Relaxed surfaces of MgPd8H6 (P-1)

Miller indices refer to the conventional cell with roughly a = 4.9 Å, b = 5.2 Å, c = 7.5 Å, alpha = 93.9°, beta = 104.1°, gamma = 118.4°. A slab's termination, or an adsorbate's site, needn't be the most stable one. Unless it was free, the lattice is the bulk crystal's, which may come from another functional.

A (001) slab with CH3 added as an adsorbate (1 C, 39 H, 6 Mg and 48 Pd atoms), relaxed in RPBE with the first 45 atoms held:
94
Lattice="-7.3616 -4.6635 0 7.377 -4.6635 0 0 0 27.3126" pbc="T T F"
H 0.022 -7.813 5.994
H -2.518 -6.279 5.968
H 2.395 -6.279 5.968
H -4.896 -4.749 5.979
H 0.017 -4.749 5.979
H 4.93 -4.749 5.979
H -2.442 -3.149 5.994
H 2.471 -3.149 5.994
H -0.069 -1.615 5.968
Pd -0.748 -6.279 6.547
Pd 4.165 -6.279 6.547
Pd 1.701 -1.615 6.547
Pd 1.709 -7.83 6.577
Pd -3.208 -4.736 6.583
Pd 1.705 -4.736 6.583
Pd 6.617 -4.736 6.583
Pd -0.755 -3.167 6.577
Pd 4.158 -3.167 6.577
Pd -1.412 -7.805 8.848
Mg -3.886 -6.291 8.828
Mg 1.027 -6.291 8.828
Pd -3.876 -3.141 8.848
Pd 1.037 -3.141 8.848
Mg -1.438 -1.627 8.828
Pd -6.338 -4.757 8.855
Pd -1.425 -4.757 8.855
Pd 3.488 -4.757 8.855
H -2.56 -4.779 10.3
H 2.352 -4.779 10.3
H -4.983 -3.18 10.324
H -0.071 -3.18 10.324
H 4.842 -3.18 10.324
H -0.112 -0.116 10.3
Pd 0.529 -7.88 11.184
Pd -1.979 -6.302 11.229
Pd 2.934 -6.302 11.229
Pd -4.374 -4.744 11.151
Pd 0.539 -4.744 11.151
Pd 5.452 -4.744 11.151
Pd -1.935 -3.216 11.184
Pd 2.978 -3.216 11.184
Pd 0.47 -1.638 11.229
H -0.207 -6.286 11.729
H 4.705 -6.286 11.729
H 2.241 -1.622 11.729
H 0.712 -7.902 13.088
H -1.758 -3.247 13.085
H 3.166 -3.236 13.085
Pd -0.021 -6.308 13.626
Pd 2.421 -4.783 13.65
Pd -4.89 -3.229 13.581
Pd 0.018 -3.228 13.585
Pd 4.937 -3.222 13.575
Pd -2.481 -1.649 13.63
Pd 2.427 -1.648 13.629
Pd -2.49 -4.787 13.688
Pd -0.042 -0.12 13.671
H -1.904 -6.35 14.522
H 3.043 -6.345 14.48
H 0.601 -4.751 14.509
H -4.317 -4.749 14.52
H 5.548 -4.746 14.494
H 0.568 -1.687 14.508
Pd 1.926 -6.371 15.946
Pd 4.383 -4.754 15.939
Mg -0.506 -7.893 15.984
Pd -2.992 -6.415 15.982
Pd -5.438 -4.771 15.962
Pd -0.515 -4.782 15.969
Mg -2.976 -3.242 15.993
Mg 1.932 -3.246 15.977
Pd -0.54 -1.725 15.969
Pd 3.733 -6.345 18.15
Pd -3.656 -4.794 18.242
Pd 1.291 -4.793 18.219
Pd 6.175 -4.783 18.213
Pd 1.267 -1.712 18.232
Pd 1.282 -7.884 18.252
Pd -1.19 -6.374 18.254
Pd 3.703 -3.281 18.254
Pd -1.188 -3.249 18.279
H -1.91 -7.927 18.839
H -4.378 -6.409 18.779
H 0.517 -6.346 18.808
H -6.851 -4.772 18.783
H -1.958 -4.787 18.819
H 0.589 -3.273 18.83
H -4.303 -3.211 18.794
H -1.987 -1.697 18.785
H 4.614 -4.313 22.393
H 3.174 -5.366 22.544
H 2.999 -3.587 22.659
C 3.647 -4.44 22.893
H 3.8 -4.495 23.978

A (001) slab (36 H, 6 Mg and 48 Pd atoms), relaxed in RPBE with the first 45 atoms held:
90
Lattice="-7.3616 -4.6635 0 7.377 -4.6635 0 0 0 27.3126" pbc="T T F"
H 0.022 -7.813 5.994
H -2.518 -6.279 5.968
H 2.395 -6.279 5.968
H -4.896 -4.749 5.979
H 0.017 -4.749 5.979
H 4.93 -4.749 5.979
H -2.442 -3.149 5.994
H 2.471 -3.149 5.994
H -0.069 -1.615 5.968
Pd -0.748 -6.279 6.547
Pd 4.165 -6.279 6.547
Pd 1.701 -1.615 6.547
Pd 1.709 -7.83 6.577
Pd -3.208 -4.736 6.583
Pd 1.705 -4.736 6.583
Pd 6.617 -4.736 6.583
Pd -0.755 -3.167 6.577
Pd 4.158 -3.167 6.577
Pd -1.412 -7.805 8.848
Mg -3.886 -6.291 8.828
Mg 1.027 -6.291 8.828
Pd -3.876 -3.141 8.848
Pd 1.037 -3.141 8.848
Mg -1.438 -1.627 8.828
Pd -6.338 -4.757 8.855
Pd -1.425 -4.757 8.855
Pd 3.488 -4.757 8.855
H -2.56 -4.779 10.3
H 2.352 -4.779 10.3
H -4.983 -3.18 10.324
H -0.071 -3.18 10.324
H 4.842 -3.18 10.324
H -0.112 -0.116 10.3
Pd 0.529 -7.88 11.184
Pd -1.979 -6.302 11.229
Pd 2.934 -6.302 11.229
Pd -4.374 -4.744 11.151
Pd 0.539 -4.744 11.151
Pd 5.452 -4.744 11.151
Pd -1.935 -3.216 11.184
Pd 2.978 -3.216 11.184
Pd 0.47 -1.638 11.229
H -0.207 -6.286 11.729
H 4.705 -6.286 11.729
H 2.241 -1.622 11.729
H 0.671 -7.907 13.1
H 3.125 -3.252 13.097
H -1.774 -3.235 13.086
Pd -0.066 -6.314 13.639
Pd -4.93 -3.222 13.588
Pd 0.001 -3.216 13.579
Pd 4.9 -3.25 13.583
Pd -2.518 -1.649 13.639
Pd 2.419 -1.647 13.621
Pd -2.526 -4.769 13.659
Pd 2.377 -4.798 13.674
Pd -0.073 -0.131 13.654
H -1.893 -6.35 14.454
H 3.012 -6.348 14.468
H -4.326 -4.751 14.527
H 5.445 -4.759 14.545
H 0.566 -4.743 14.521
H 0.512 -1.682 14.502
Pd -2.967 -6.387 15.948
Mg -0.571 -7.975 15.987
Pd 1.813 -6.42 15.964
Pd -5.45 -4.81 15.953
Pd 4.324 -4.796 15.984
Pd -0.583 -4.723 15.951
Mg -3.029 -3.227 15.999
Mg 1.93 -3.187 15.962
Pd -0.578 -1.721 15.973
H 1.717 -6.375 17.834
Pd -1.12 -6.364 18.191
Pd -3.629 -4.848 18.238
Pd 1.252 -4.641 18.156
Pd 1.201 -8.073 18.268
Pd 3.606 -6.402 18.281
Pd 6.099 -4.853 18.265
Pd -1.262 -3.227 18.28
Pd 3.751 -3.2 18.271
Pd 1.226 -1.704 18.263
H -1.823 -7.884 18.795
H -1.918 -4.83 18.798
H 2.938 -4.685 18.808
H -4.468 -6.39 18.86
H -6.973 -4.846 18.942
H -4.39 -3.372 18.853
H 0.501 -3.219 18.909
H -2.112 -1.745 18.891

A (001) slab with O added as an adsorbate (36 H, 6 Mg, 1 O and 48 Pd atoms), relaxed in RPBE with the first 45 atoms held:
91
Lattice="-7.3616 -4.6635 0 7.377 -4.6635 0 0 0 27.3126" pbc="T T F"
H 0.022 -7.813 5.994
H -2.518 -6.279 5.968
H 2.395 -6.279 5.968
H -4.896 -4.749 5.979
H 0.017 -4.749 5.979
H 4.93 -4.749 5.979
H -2.442 -3.149 5.994
H 2.471 -3.149 5.994
H -0.069 -1.615 5.968
Pd -0.748 -6.279 6.547
Pd 4.165 -6.279 6.547
Pd 1.701 -1.615 6.547
Pd 1.709 -7.83 6.577
Pd -3.208 -4.736 6.583
Pd 1.705 -4.736 6.583
Pd 6.617 -4.736 6.583
Pd -0.755 -3.167 6.577
Pd 4.158 -3.167 6.577
Pd -1.412 -7.805 8.848
Mg -3.886 -6.291 8.828
Mg 1.027 -6.291 8.828
Pd -3.876 -3.141 8.848
Pd 1.037 -3.141 8.848
Mg -1.438 -1.627 8.828
Pd -6.338 -4.757 8.855
Pd -1.425 -4.757 8.855
Pd 3.488 -4.757 8.855
H -2.56 -4.779 10.3
H 2.352 -4.779 10.3
H -4.983 -3.18 10.324
H -0.071 -3.18 10.324
H 4.842 -3.18 10.324
H -0.112 -0.116 10.3
Pd 0.529 -7.88 11.184
Pd -1.979 -6.302 11.229
Pd 2.934 -6.302 11.229
Pd -4.374 -4.744 11.151
Pd 0.539 -4.744 11.151
Pd 5.452 -4.744 11.151
Pd -1.935 -3.216 11.184
Pd 2.978 -3.216 11.184
Pd 0.47 -1.638 11.229
H -0.207 -6.286 11.729
H 4.705 -6.286 11.729
H 2.241 -1.622 11.729
H 0.675 -7.902 13.098
H -1.784 -3.258 13.089
H 3.15 -3.239 13.074
Pd -0.046 -6.306 13.638
Pd -4.928 -3.238 13.563
Pd -0.013 -3.247 13.622
Pd 4.911 -3.209 13.583
Pd -2.515 -1.664 13.632
Pd 2.391 -1.662 13.641
Pd -2.53 -4.799 13.679
Pd 2.4 -4.779 13.654
Pd -0.078 -0.125 13.679
H 3.067 -6.346 14.398
H 0.557 -1.693 14.443
H -4.316 -4.758 14.45
H 5.511 -4.744 14.488
H -1.924 -6.344 14.552
H 0.533 -4.761 14.555
Pd 1.914 -6.391 15.91
Pd -5.459 -4.768 15.946
Pd 4.405 -4.736 15.945
Mg -0.549 -7.88 16
Pd -3.001 -6.409 16.015
Pd -0.623 -4.813 16
Mg -3.039 -3.271 16.004
Mg 1.942 -3.282 15.977
Pd -0.599 -1.754 15.983
H -1.594 -1.635 17.517
H 1.925 -6.306 17.753
H -5.504 -4.825 17.824
Pd 1.138 -4.723 18.195
Pd 1.243 -1.836 18.183
Pd 1.16 -7.868 18.265
Pd 3.671 -6.238 18.289
Pd -3.706 -4.846 18.329
Pd 6.27 -4.821 18.336
Pd 3.734 -3.295 18.343
Pd -1.251 -6.372 18.39
Pd -1.352 -3.297 18.357
H -3.128 -3.195 18.794
H 4.627 -4.793 18.891
H 0.423 -3.271 18.934
H 2.879 -1.826 18.868
H -2 -4.866 18.986
H 2.657 -4.528 18.996
O -0.499 -7.889 19.498

A (001) slab with O added as an adsorbate (36 H, 6 Mg, 1 O and 48 Pd atoms), relaxed in RPBE with the first 45 atoms held:
91
Lattice="-7.3616 -4.6635 0 7.377 -4.6635 0 0 0 27.3126" pbc="T T F"
H 0.022 -7.813 5.994
H -2.518 -6.279 5.968
H 2.395 -6.279 5.968
H -4.896 -4.749 5.979
H 0.017 -4.749 5.979
H 4.93 -4.749 5.979
H -2.442 -3.149 5.994
H 2.471 -3.149 5.994
H -0.069 -1.615 5.968
Pd -0.748 -6.279 6.547
Pd 4.165 -6.279 6.547
Pd 1.701 -1.615 6.547
Pd 1.709 -7.83 6.577
Pd -3.208 -4.736 6.583
Pd 1.705 -4.736 6.583
Pd 6.617 -4.736 6.583
Pd -0.755 -3.167 6.577
Pd 4.158 -3.167 6.577
Pd -1.412 -7.805 8.848
Mg -3.886 -6.291 8.828
Mg 1.027 -6.291 8.828
Pd -3.876 -3.141 8.848
Pd 1.037 -3.141 8.848
Mg -1.438 -1.627 8.828
Pd -6.338 -4.757 8.855
Pd -1.425 -4.757 8.855
Pd 3.488 -4.757 8.855
H -2.56 -4.779 10.3
H 2.352 -4.779 10.3
H -4.983 -3.18 10.324
H -0.071 -3.18 10.324
H 4.842 -3.18 10.324
H -0.112 -0.116 10.3
Pd 0.529 -7.88 11.184
Pd -1.979 -6.302 11.229
Pd 2.934 -6.302 11.229
Pd -4.374 -4.744 11.151
Pd 0.539 -4.744 11.151
Pd 5.452 -4.744 11.151
Pd -1.935 -3.216 11.184
Pd 2.978 -3.216 11.184
Pd 0.47 -1.638 11.229
H -0.207 -6.286 11.729
H 4.705 -6.286 11.729
H 2.241 -1.622 11.729
H 0.752 -7.909 13.058
H -1.737 -3.227 13.09
H 3.187 -3.243 13.081
Pd 0.01 -6.332 13.635
Pd -4.857 -3.223 13.575
Pd 0.034 -3.221 13.585
Pd 4.955 -3.24 13.609
Pd 2.442 -1.658 13.624
Pd -2.455 -1.626 13.642
Pd -2.469 -4.79 13.665
Pd 2.437 -4.776 13.68
Pd -0.011 -0.106 13.664
H -4.242 -4.752 14.449
H -1.867 -6.349 14.483
H 3.054 -6.348 14.495
H 0.619 -4.765 14.47
H 0.551 -1.666 14.509
H 5.482 -4.756 14.605
Pd -0.515 -4.797 15.937
Pd -5.388 -4.731 15.94
Mg -0.501 -7.963 16.016
Pd -3.034 -6.422 15.961
Pd 1.987 -6.413 15.972
Pd 4.403 -4.78 16.038
Mg 1.873 -3.253 15.991
Mg -2.925 -3.177 15.96
Pd -0.523 -1.669 15.971
H -4.408 -6.172 17.507
H -1.566 -4.751 17.487
Pd -1.186 -6.427 18.165
Pd 1.347 -4.878 18.247
Pd -3.546 -4.679 18.197
Pd 1.263 -7.894 18.295
Pd 3.843 -6.465 18.345
Pd -0.996 -3.277 18.286
Pd 3.641 -3.255 18.287
Pd 1.313 -1.536 18.277
Pd 6.141 -4.671 18.531
H 1.877 -3.203 18.661
H 0.498 -6.378 18.824
H 3.074 -4.92 18.783
H -2.026 -7.823 18.918
H -4.449 -3.278 18.902
H -2.602 -3.333 18.967
H 0.007 -8.465 19.308
O -0.414 -1.694 19.39

A (001) slab with O added as an adsorbate (36 H, 6 Mg, 1 O and 48 Pd atoms), relaxed in RPBE with the first 45 atoms held:
91
Lattice="-7.3616 -4.6635 0 7.377 -4.6635 0 0 0 27.3126" pbc="T T F"
H 0.022 -7.813 5.994
H -2.518 -6.279 5.968
H 2.395 -6.279 5.968
H -4.896 -4.749 5.979
H 0.017 -4.749 5.979
H 4.93 -4.749 5.979
H -2.442 -3.149 5.994
H 2.471 -3.149 5.994
H -0.069 -1.615 5.968
Pd -0.748 -6.279 6.547
Pd 4.165 -6.279 6.547
Pd 1.701 -1.615 6.547
Pd 1.709 -7.83 6.577
Pd -3.208 -4.736 6.583
Pd 1.705 -4.736 6.583
Pd 6.617 -4.736 6.583
Pd -0.755 -3.167 6.577
Pd 4.158 -3.167 6.577
Pd -1.412 -7.805 8.848
Mg -3.886 -6.291 8.828
Mg 1.027 -6.291 8.828
Pd -3.876 -3.141 8.848
Pd 1.037 -3.141 8.848
Mg -1.438 -1.627 8.828
Pd -6.338 -4.757 8.855
Pd -1.425 -4.757 8.855
Pd 3.488 -4.757 8.855
H -2.56 -4.779 10.3
H 2.352 -4.779 10.3
H -4.983 -3.18 10.324
H -0.071 -3.18 10.324
H 4.842 -3.18 10.324
H -0.112 -0.116 10.3
Pd 0.529 -7.88 11.184
Pd -1.979 -6.302 11.229
Pd 2.934 -6.302 11.229
Pd -4.374 -4.744 11.151
Pd 0.539 -4.744 11.151
Pd 5.452 -4.744 11.151
Pd -1.935 -3.216 11.184
Pd 2.978 -3.216 11.184
Pd 0.47 -1.638 11.229
H -0.207 -6.286 11.729
H 4.705 -6.286 11.729
H 2.241 -1.622 11.729
H 0.708 -7.906 13.095
H -1.75 -3.238 13.079
H 3.169 -3.239 13.084
Pd -0.018 -6.308 13.628
Pd -4.902 -3.234 13.595
Pd 0.021 -3.22 13.583
Pd 4.943 -3.225 13.574
Pd -2.485 -1.654 13.63
Pd 2.433 -1.646 13.633
Pd -2.495 -4.78 13.655
Pd 2.42 -4.782 13.657
Pd -0.042 -0.142 13.683
H -1.878 -6.343 14.486
H 3.031 -6.343 14.496
H -4.292 -4.752 14.531
H 0.629 -4.749 14.498
H 5.533 -4.746 14.509
H 0.587 -1.684 14.489
Pd -3 -6.378 15.943
Pd 4.4 -4.771 15.938
Pd -0.551 -4.748 15.945
Mg -0.507 -7.901 15.957
Pd 1.914 -6.369 15.954
Pd -5.401 -4.792 15.991
Mg -2.987 -3.241 15.998
Mg 1.938 -3.247 15.978
Pd -0.547 -1.777 15.999
Pd -1.188 -6.437 18.111
Pd 1.247 -7.907 18.237
Pd 3.691 -6.303 18.218
Pd 1.222 -4.788 18.205
Pd 6.17 -4.78 18.205
Pd 3.699 -3.262 18.241
Pd 1.253 -1.72 18.23
Pd -3.644 -4.791 18.275
Pd -1.244 -3.215 18.305
H -4.405 -3.225 18.713
H -1.888 -7.914 18.819
H -4.42 -6.38 18.789
H 0.462 -6.381 18.763
H -6.873 -4.8 18.783
H 2.892 -4.756 18.849
H 0.526 -3.25 18.818
H -1.974 -1.661 18.784
O -2.175 -4.443 19.872
H -2.613 -3.842 20.499
